Relaxed structures from a DFT study of an O vacancy near the interface of amorphous Al2O3 on amorphous In3GaZn2O8

They can include metastable forms and reference structures, such as a clean host or a free molecule. Learned potentials proposed many of the starting structures, and made any amorphous part.

A periodic cell (Al52Ga10In30O157Zn20), relaxed in HSE06:
269
Lattice="11 0 0 0 11 0 0 0 26.1985" pbc="T T T"
O 7.542 9.472 0.235
O 0.332 10.066 0.199
In 8.246 3.529 0.389
O 5.533 7.194 0.605
In 2.589 3.751 0.652
Zn 6.926 0.229 0.789
Zn 3.595 0.338 0.758
O 9.251 5.168 1.025
Ga 5.746 5.312 1.038
O 5.997 3.193 1.125
In 3.464 7.47 1.089
O 1.309 7.714 1.126
In 9.383 9.088 1.072
O 3.876 5.223 1.411
In 0.109 6.007 1.41
Zn 0.06 2.41 1.606
O 9.187 2.261 1.704
O 3.27 9.674 1.743
O 3.303 2.028 1.916
Zn 1.331 9.711 1.948
O 1.057 3.971 2.266
O 5.869 0.128 2.423
O 9.471 7.489 2.399
O 0.869 0.793 2.574
O 8.869 10.489 2.583
O 6.535 5.672 2.746
Zn 8.477 5.723 2.725
In 5.372 2.127 2.763
O 3.908 7.262 3.145
Zn 4.13 5.162 3.418
Ga 10.337 0.08 3.506
Ga 2.356 1.531 3.481
Zn 8.88 2.696 3.541
O 0.575 6.492 3.607
O 0.263 9.435 3.643
In 4.254 9.429 3.584
O 7.166 1.95 3.957
O 9.445 4.483 4.023
Ga 10.209 7.728 4.111
O 4.743 3.495 4.172
O 6.133 8.927 4.195
In 7.26 10.694 4.157
O 3.518 0.327 4.296
In 0.654 4.425 4.307
Zn 2.318 7.087 4.299
O 10.034 1.463 4.624
In 6.435 6.898 4.583
O 2.675 5.251 4.834
O 1.771 2.566 4.894
O 8.544 7.133 4.995
O 2.937 8.679 5.243
Zn 1.184 9.479 5.405
In 6.304 2.874 5.62
O 8.808 10.163 5.61
O 6.86 4.987 5.678
O 10.832 8.091 5.897
O 6.347 0.489 6.004
Zn 4.328 0.493 6.05
In 8.963 4.962 6.058
In 3.1 3.879 6.241
O 0.114 4.853 6.281
O 5.173 6.932 6.268
In 9.147 1.039 6.497
Zn 1.155 1.588 6.543
O 4.504 2.383 6.612
O 8.104 2.938 6.761
In 8.872 8.392 6.836
O 1.149 10.649 6.893
Zn 0.367 6.568 7.067
In 3.888 8.232 7.13
Zn 5.861 5.46 7.312
O 10.586 2.041 7.503
O 9.341 6.4 7.643
O 4.322 10.261 7.6
O 2.113 2.821 7.779
O 1.774 7.749 7.882
O 7.188 8.728 7.995
In 6.443 10.741 8.01
O 4.161 4.702 8.073
Ga 0.922 9.46 8.246
O 8.359 0.552 8.418
In 4.001 2.507 8.705
O 10.174 9.129 8.815
O 5.954 1.708 8.944
In 7.776 2.767 8.865
O 6.811 4.808 8.921
In 0.347 2.995 9.133
O 4.387 7.991 9.226
Zn 8.623 5.579 9.251
O 9.42 3.829 9.747
Zn 2.221 7.493 9.836
In 6.553 8.129 9.895
O 1.822 9.618 9.858
In 3.96 10.059 9.852
O 3.287 1.01 9.951
In 4.767 5.215 10.035
In 9.258 0.086 10.213
O 6.069 10.161 10.176
O 10.888 1.28 10.349
O 1.731 3.802 10.436
O 8.476 7.169 10.433
Ga 10.111 8.052 10.362
Zn 1.555 0.439 10.676
O 4.553 3.261 10.714
O 0.48 6.916 10.68
Zn 5.93 1.636 10.934
O 7.96 1.677 10.913
O 3.161 6.315 11.057
O 5.981 6.472 11.145
O 9.779 9.501 11.548
Ga 2.926 2.877 11.592
In 9.195 2.954 11.936
In 1.34 5.356 11.921
O 3.71 9.521 12.022
Zn 7.838 6.369 12.171
O 2.098 1.387 12.307
In 4.463 7.466 12.276
O 10.793 3.997 12.535
O 5.372 1.211 12.712
O 7.972 4.54 12.724
O 6.227 8.541 12.672
Zn 5.495 10.322 12.796
O 2.87 4.186 12.876
O 10.029 1.373 13.334
Ga 9.882 8.954 13.325
Ga 0.853 1.461 13.621
O 8.682 7.536 13.566
In 2.43 9.39 13.659
O 0.572 8.368 13.782
O 3.434 7.518 14.008
O 0.803 5.704 14.068
Ga 5.92 2.028 14.23
O 5.673 3.863 14.301
Al 10.917 4.231 14.268
Al 7.514 4.202 14.391
Zn 3.838 4.451 14.414
O 7.726 2.402 14.51
O 1.362 10.947 14.547
In 7.079 8.473 14.562
O 6.356 10.415 14.698
O 0.93 2.884 14.779
O 9.373 9.894 14.864
Al 0.572 7.092 15.058
In 9.176 1.063 15.25
O 9.454 4.487 15.278
O 7.26 5.672 15.428
O 3.082 9.381 15.715
O 5.265 1.553 15.95
O 4.022 5.786 15.924
Al 3.602 7.628 15.854
O 5.644 7.669 15.95
Al 8.902 6.173 16.075
O 1.871 6.893 16.219
Al 1.85 10.531 16.249
Al 6.163 0.049 16.308
O 3.02 3.536 16.286
Al 9.859 8.873 16.266
Al 5.731 5.842 16.425
Al 1.232 2.647 16.552
O 8.223 8.121 16.599
O 10.392 2.078 16.716
Al 2.356 5.206 16.694
O 7.849 0.367 16.806
O 2.076 1.141 16.866
O 0.318 9.722 16.919
Al 4.539 2.862 16.962
O 0.657 4.355 17.008
Al 9.766 3.685 17.257
O 5.71 4.183 17.254
O 5.546 9.809 17.394
Al 6.575 8.225 17.488
O 8.882 5.262 17.631
O 8.039 2.934 17.764
O 3.833 7.754 17.844
O 6.567 6.406 18
Al 7.253 4.486 18.125
O 2.615 10.269 18.209
Al 7.92 1.282 18.32
Al 4.103 9.4 18.32
O 2.532 5.324 18.445
O 4.196 2.035 18.455
Al 2.538 1.14 18.704
O 1.432 2.608 18.736
Al 0.847 9.648 18.662
Al 2.689 6.982 18.944
O 6.468 0.658 19.139
O 10.21 3.549 19.113
Al 1.075 4.406 19.058
O 1.323 8.036 19.167
O 6.85 8.565 19.227
O 9.323 0.934 19.344
O 10.154 9.139 19.257
O 0.041 5.81 19.437
O 0.796 0.253 19.511
Al 10.875 1.903 19.468
Al 7.201 6.831 19.716
O 7.472 4.776 19.88
Al 9.426 5.082 19.889
Al 10.647 7.485 19.906
Al 5.067 1.582 19.964
O 8.912 6.85 20.036
O 4.529 9.394 20.113
Al 9.468 10.404 20.236
Al 6.371 10.032 20.258
O 3.328 0.923 20.403
O 3.42 6.815 20.538
O 1.819 4.345 20.882
O 5.915 6.434 20.888
O 5.891 2.872 20.97
O 7.959 10.261 21.041
O 0.438 1.945 21.218
Al 6.118 4.673 21.323
Al 4.807 7.809 21.288
Al 0.95 0.235 21.42
O 5.554 0.405 21.358
O 2.063 9.858 21.525
Al 3.781 10.52 21.459
O 9.819 4.671 21.587
Al 2.921 5.529 21.627
O 0.124 7.48 21.618
O 10.405 10.454 21.704
O 6.15 8.837 21.937
Al 1.345 3.132 22.066
O 4.335 4.609 22.209
Al 6.494 1.712 22.298
Al 1.675 8.19 22.373
Al 0.076 5.79 22.484
O 3.6 8.3 22.572
Al 7.533 9.623 22.626
O 8.152 2.33 22.682
O 7.158 4.881 22.832
O 1.853 6.333 22.777
O 2.729 2.451 23.003
Al 8.814 4.151 22.957
O 0.597 4.072 23.312
O 3.959 10.949 23.267
O 0.992 0.452 23.401
O 8.953 8.939 23.437
Al 10.43 10.034 23.396
O 6.993 0.113 23.535
Al 4.119 3.423 23.508
O 5.56 2.405 23.68
O 9.765 5.918 23.718
O 0.719 8.842 23.845
Al 2.623 0.883 23.854
O 4.971 6.46 24.088
Al 8.547 1.558 24.247
Al 6.519 5.787 24.231
Al 4.101 7.923 24.203
Al 5.385 10.822 24.32
Al 9.207 7.415 24.379
O 9.814 0.345 24.541
O 9.33 3.384 24.59
O 7.515 7.151 24.814
O 5.342 9.121 24.797
Al 0.069 3.83 24.952
Al 0.513 0.596 25.339
O 3.994 3.393 25.294
O 2.777 8.055 25.339
O 2.331 0.606 25.528
O 7.446 1.804 25.629
Al 5.667 2.579 25.58
O 6.587 4.657 25.592
Al 0.976 8.419 25.607
O 5.172 0.764 25.816
O 0.433 2.311 25.844
O 10.218 7.79 25.766
Al 6.503 8.23 25.801
O 1.014 4.919 25.968

A periodic cell (Al52Ga10In30O157Zn20), relaxed in HSE06:
269
Lattice="11 0 0 0 11 0 0 0 26.1985" pbc="T T T"
O 7.532 9.46 0.239
O 0.331 10.053 0.193
In 8.237 3.517 0.406
O 5.526 7.182 0.61
In 2.587 3.749 0.657
Zn 6.918 0.222 0.788
Zn 3.6 0.337 0.772
O 9.244 5.161 1.024
Ga 5.742 5.303 1.04
O 5.998 3.188 1.131
In 3.457 7.463 1.089
O 1.302 7.703 1.127
In 9.374 9.077 1.079
O 3.873 5.218 1.416
In 0.105 5.995 1.421
Zn 0.062 2.403 1.608
O 9.19 2.251 1.71
O 3.269 9.668 1.743
O 3.306 2.029 1.922
Zn 1.331 9.704 1.945
O 1.053 3.968 2.267
O 5.866 0.126 2.425
O 9.473 7.477 2.403
O 0.874 0.787 2.573
O 8.87 10.481 2.587
O 6.536 5.668 2.748
Zn 8.478 5.713 2.731
In 5.371 2.125 2.772
O 3.908 7.265 3.144
Zn 4.143 5.173 3.421
Ga 10.34 0.074 3.506
Ga 2.359 1.525 3.483
Zn 8.891 2.692 3.548
O 0.582 6.49 3.61
O 0.266 9.43 3.641
In 4.263 9.43 3.581
O 7.171 1.95 3.952
O 9.454 4.48 4.027
Ga 10.216 7.724 4.115
O 4.752 3.503 4.179
O 6.143 8.928 4.192
In 7.27 10.695 4.166
O 3.53 0.329 4.297
In 0.665 4.424 4.312
Zn 2.324 7.091 4.303
O 10.04 1.457 4.624
In 6.452 6.902 4.586
O 2.684 5.256 4.834
O 1.783 2.569 4.89
O 8.555 7.137 5
O 2.944 8.686 5.243
Zn 1.191 9.483 5.406
In 6.323 2.877 5.618
O 8.82 10.165 5.621
O 6.878 4.991 5.679
O 10.845 8.093 5.899
O 6.366 0.489 6.007
Zn 4.349 0.489 6.051
In 8.98 4.961 6.066
In 3.13 3.876 6.226
O 0.129 4.862 6.283
O 5.18 6.932 6.261
In 9.177 1.036 6.513
Zn 1.171 1.595 6.542
O 4.528 2.381 6.606
O 8.115 2.938 6.761
In 8.892 8.396 6.847
O 1.12 10.658 6.889
Zn 0.384 6.574 7.071
In 3.901 8.238 7.128
Zn 5.879 5.469 7.309
O 10.6 2.107 7.469
O 9.355 6.404 7.643
O 4.343 10.261 7.598
O 2.145 2.821 7.77
O 1.786 7.755 7.881
O 7.196 8.731 7.988
In 6.469 10.751 8.016
O 4.188 4.705 8.071
Ga 0.923 9.463 8.246
O 8.393 0.556 8.438
In 4.037 2.52 8.696
O 10.189 9.126 8.838
O 5.98 1.71 8.942
In 7.79 2.779 8.859
O 6.832 4.832 8.928
In 0.385 3.02 9.111
O 4.403 7.991 9.22
Zn 8.638 5.617 9.262
O 9.44 3.857 9.733
Zn 2.238 7.508 9.835
O 1.848 9.631 9.839
O 3.339 1.015 9.936
In 6.57 8.139 9.886
In 3.98 10.055 9.857
In 4.802 5.239 10.032
O 6.082 10.164 10.181
In 9.283 0.127 10.258
O 10.94 1.288 10.285
O 1.754 3.828 10.43
Ga 10.136 8.096 10.42
O 8.502 7.201 10.452
Zn 1.598 0.454 10.64
O 4.596 3.28 10.703
O 0.517 6.97 10.729
Zn 5.944 1.627 10.944
O 7.97 1.724 10.908
O 3.186 6.324 11.052
O 5.995 6.513 11.157
Ga 2.967 2.903 11.564
O 9.823 9.552 11.601
In 9.2 3.074 11.858
In 1.383 5.392 11.94
O 3.644 9.514 12.047
Zn 7.836 6.431 12.199
O 2.164 1.398 12.267
In 4.449 7.479 12.294
O 10.784 4.114 12.5
O 5.341 1.208 12.72
O 7.938 4.58 12.711
O 6.161 8.573 12.743
O 2.901 4.188 12.864
Zn 5.415 10.327 12.858
O 10.084 1.489 13.17
Ga 9.854 9.03 13.417
Ga 0.899 1.472 13.535
O 8.632 7.644 13.554
In 2.331 9.309 13.676
O 0.471 8.334 13.934
O 3.405 7.498 14.026
O 0.903 5.665 14.124
Al 10.946 4.226 14.237
Ga 5.894 1.972 14.263
O 5.653 3.822 14.335
Al 7.479 4.187 14.365
Zn 3.831 4.466 14.42
O 7.691 2.38 14.462
O 1.287 10.948 14.496
In 7.045 8.487 14.616
O 0.935 2.854 14.742
O 9.332 10.145 14.823
O 6.359 10.469 14.757
In 9.283 1.273 15.078
O 9.441 4.287 15.223
Al 0.422 6.996 15.157
O 7.298 5.659 15.421
O 2.935 9.355 15.74
O 3.999 5.777 15.941
Al 3.525 7.613 15.874
O 5.372 1.556 16.044
Al 9.057 6 15.979
O 5.595 7.661 15.961
Al 1.714 10.545 16.219
O 3.019 3.514 16.285
O 1.807 6.878 16.271
Al 6.228 0.027 16.391
Al 5.74 5.851 16.412
Al 1.254 2.63 16.511
O 8.071 8.483 16.626
Al 9.322 9.737 16.565
O 10.411 2.027 16.694
Al 2.333 5.191 16.689
O 2.083 1.128 16.847
O 8.068 0.17 16.92
Al 4.551 2.867 16.979
O 0.647 4.3 17.007
O 0.108 9.922 16.968
Al 9.779 3.613 17.27
O 5.713 4.192 17.253
O 5.48 9.821 17.418
Al 6.509 8.242 17.502
O 8.888 5.178 17.594
O 8.026 2.862 17.723
O 3.785 7.758 17.85
O 6.592 6.418 17.972
Al 7.268 4.45 18.092
O 2.534 10.266 18.233
Al 4.028 9.406 18.326
Al 7.954 1.256 18.375
O 2.509 5.304 18.444
O 4.179 2.042 18.464
Al 2.532 1.132 18.703
Al 0.763 9.672 18.662
O 1.42 2.575 18.771
Al 2.616 6.978 18.918
O 6.459 0.648 19.097
O 10.194 3.509 19.119
Al 1.068 4.379 19.064
O 1.243 8.041 19.116
O 6.795 8.549 19.249
O 10.072 9.151 19.267
O 9.315 0.946 19.427
O 0.025 5.783 19.434
Al 10.882 1.889 19.536
O 0.742 0.231 19.581
Al 7.174 6.812 19.689
O 7.459 4.744 19.852
Al 9.408 5.057 19.878
Al 10.605 7.471 19.878
Al 5.056 1.573 19.96
O 8.886 6.822 20.006
O 4.488 9.387 20.116
Al 6.339 10.002 20.272
Al 9.453 10.405 20.297
O 3.32 0.909 20.397
O 3.364 6.822 20.516
O 1.802 4.329 20.884
O 5.881 6.41 20.858
O 5.884 2.855 20.971
O 7.927 10.248 21.056
O 5.548 0.393 21.339
O 0.425 1.935 21.274
Al 6.1 4.657 21.309
Al 4.773 7.794 21.262
Al 0.925 0.219 21.476
O 2.045 9.847 21.546
Al 3.757 10.511 21.459
O 9.799 4.659 21.58
Al 2.898 5.527 21.612
O 0.1 7.472 21.593
O 10.379 10.44 21.76
O 6.118 8.817 21.933
Al 1.344 3.131 22.088
O 4.315 4.606 22.195
Al 6.484 1.694 22.307
Al 1.651 8.176 22.369
Al 0.052 5.785 22.47
O 3.582 8.27 22.569
Al 7.495 9.603 22.637
O 8.142 2.318 22.688
O 7.141 4.874 22.82
O 1.825 6.324 22.766
O 2.727 2.452 23.018
Al 8.799 4.147 22.957
O 0.581 4.074 23.318
O 3.951 10.943 23.266
O 0.998 0.442 23.432
Al 10.389 10 23.44
O 6.96 0.099 23.53
Al 4.115 3.432 23.512
O 8.912 8.919 23.456
O 5.552 2.409 23.679
O 9.739 5.908 23.707
O 0.691 8.815 23.848
Al 2.629 0.886 23.873
O 4.948 6.43 24.1
Al 6.501 5.767 24.23
Al 4.088 7.901 24.199
Al 8.559 1.572 24.259
Al 5.368 10.805 24.329
Al 9.184 7.393 24.392
O 9.802 0.336 24.558
O 9.321 3.379 24.592
O 7.494 7.127 24.823
O 5.33 9.101 24.795
Al 0.061 3.826 24.958
Al 0.516 0.588 25.342
O 3.99 3.393 25.299
O 2.766 8.044 25.337
O 2.335 0.611 25.546
O 7.443 1.797 25.632
Al 5.666 2.58 25.579
O 6.576 4.634 25.587
Al 0.966 8.401 25.61
O 5.167 0.759 25.816
O 0.424 2.305 25.843
O 10.202 7.779 25.77
Al 6.492 8.218 25.807
O 1.008 4.914 25.972
